Relaxed surfaces of Co3Ru (P-6m2)

Miller indices refer to the conventional cell with roughly a = 2.6 Å, c = 8.1 Å. A slab's termination, or an adsorbate's site, needn't be the most stable one. Unless it was free, the lattice is the bulk crystal's, which may come from another functional.

A (0001) slab (6 Co and 2 Ru atoms, net moment 0.1 μB), relaxed in r2SCAN with the first 4 atoms held:
8
Lattice="2.5743 0 0 -1.2872 2.2294 0 0 0 28.4715" pbc="T T F"
Co 1.287 0.743 11.126
Ru 0 0 13.199
Co 1.287 0.743 15.272
Co 0 0 17.23
Co 1.287 0.743 7.237
Co 0 0 9.112
Co 1.287 0.743 19.194
Ru 0 0 21.242

A (10-10) slab (30 Co and 10 Ru atoms), relaxed in r2SCAN with the first 16 atoms held:
40
Lattice="2.5743 0 0 0 16.1249 0 0 0 24.0809" pbc="T T F"
Co 0 0 10.183
Ru 0 4.031 10.183
Co 0 8.062 10.183
Ru 0 12.094 10.183
Co 0 1.958 11.669
Co 0 6.105 11.669
Co 0 10.02 11.669
Co 0 14.167 11.669
Co 1.287 0 12.412
Ru 1.287 4.031 12.412
Co 1.287 8.062 12.412
Ru 1.287 12.094 12.412
Co 1.287 1.958 13.898
Co 1.287 6.105 13.898
Co 1.287 10.02 13.898
Co 1.287 14.167 13.898
Co 0 1.911 7.41
Co 0 6.151 7.41
Co 0 9.974 7.41
Co 0 14.214 7.41
Ru 1.287 4.031 7.864
Ru 1.287 12.094 7.864
Co 1.287 0 8.064
Co 1.287 8.062 8.064
Co 1.287 1.976 9.484
Co 1.287 6.086 9.484
Co 1.287 10.039 9.484
Co 1.287 14.149 9.484
Co 0 0 14.558
Co 0 8.062 14.558
Ru 0 4.031 14.716
Ru 0 12.094 14.716
Co 0 1.975 16.086
Co 0 6.087 16.086
Co 0 10.038 16.086
Co 0 14.15 16.086
Co 1.287 0 16.567
Co 1.287 8.062 16.567
Ru 1.287 4.031 16.932
Ru 1.287 12.094 16.932

A (10-12) slab (36 Co and 12 Ru atoms), relaxed in r2SCAN with the first 16 atoms held:
48
Lattice="2.5743 0 0 0 18.4266 0 0 0 24.5279" pbc="T T F"
Ru 1.287 0.291 11.112
Co 0 4.897 11.112
Ru 1.287 9.504 11.112
Co 0 14.111 11.112
Co 1.287 6.97 11.409
Co 1.287 16.184 11.409
Co 0 2.465 11.465
Co 0 11.678 11.465
Co 1.287 3.818 13.063
Ru 0 8.425 13.063
Co 1.287 13.032 13.063
Ru 0 17.638 13.063
Co 1.287 1.386 13.416
Co 0 5.891 13.36
Co 1.287 10.599 13.416
Co 0 15.105 13.36
Ru 1.287 2.516 7.153
Ru 1.287 11.73 7.153
Co 0 6.874 7.388
Co 0 16.087 7.388
Co 1.287 9.052 7.56
Co 1.287 18.265 7.56
Co 0 4.561 7.7
Co 0 13.775 7.7
Ru 0 1.358 9.058
Ru 0 10.571 9.058
Co 1.287 5.928 9.252
Co 1.287 15.141 9.252
Co 1.287 3.483 9.546
Co 0 8.043 9.455
Co 1.287 12.696 9.546
Co 0 17.256 9.455
Co 0 2.784 14.956
Co 0 11.997 14.956
Ru 1.287 7.314 15.097
Ru 1.287 16.527 15.097
Co 0 0.316 15.31
Co 1.287 4.844 15.292
Co 0 9.53 15.31
Co 1.287 14.058 15.292
Co 1.287 1.727 16.796
Co 1.287 10.941 16.796
Co 0 3.783 17.111
Ru 0 6.237 17.092
Co 0 12.996 17.111
Ru 0 15.45 17.092
Co 1.287 8.568 17.206
Co 1.287 17.781 17.206

A (10-11) slab (30 Co and 10 Ru atoms), relaxed in r2SCAN with the first 16 atoms held:
40
Lattice="2.5743 0 0 0 16.7301 0 0 0 24.2533" pbc="T T F"
Co 0 0.303 10.402
Co 1.287 8.668 10.402
Co 0 6.582 10.597
Co 1.287 14.947 10.597
Co 0 4.299 11.508
Co 1.287 12.664 11.508
Ru 1.287 2.103 11.671
Ru 0 10.468 11.671
Co 0 8.073 12.551
Co 1.287 16.438 12.551
Co 1.287 5.988 12.746
Co 0 14.353 12.746
Co 1.287 3.705 13.656
Co 0 12.07 13.656
Ru 0 1.509 13.82
Ru 1.287 9.874 13.82
Ru 1.287 3.364 7.3
Ru 0 11.729 7.3
Co 0 5.483 7.443
Co 1.287 13.848 7.443
Co 1.287 0.814 8.316
Co 0 9.179 8.316
Co 1.287 7.154 8.551
Co 0 15.519 8.551
Ru 0 2.651 9.428
Co 1.287 4.83 9.399
Ru 1.287 11.016 9.428
Co 0 13.195 9.399
Co 1.287 7.547 14.655
Co 0 15.912 14.655
Co 0 5.454 14.796
Co 1.287 13.819 14.796
Co 0 3.115 15.733
Co 1.287 11.48 15.733
Ru 1.287 0.942 16.065
Ru 0 9.307 16.065
Co 1.287 4.89 16.729
Co 0 6.923 16.659
Co 0 13.255 16.729
Co 1.287 15.288 16.659
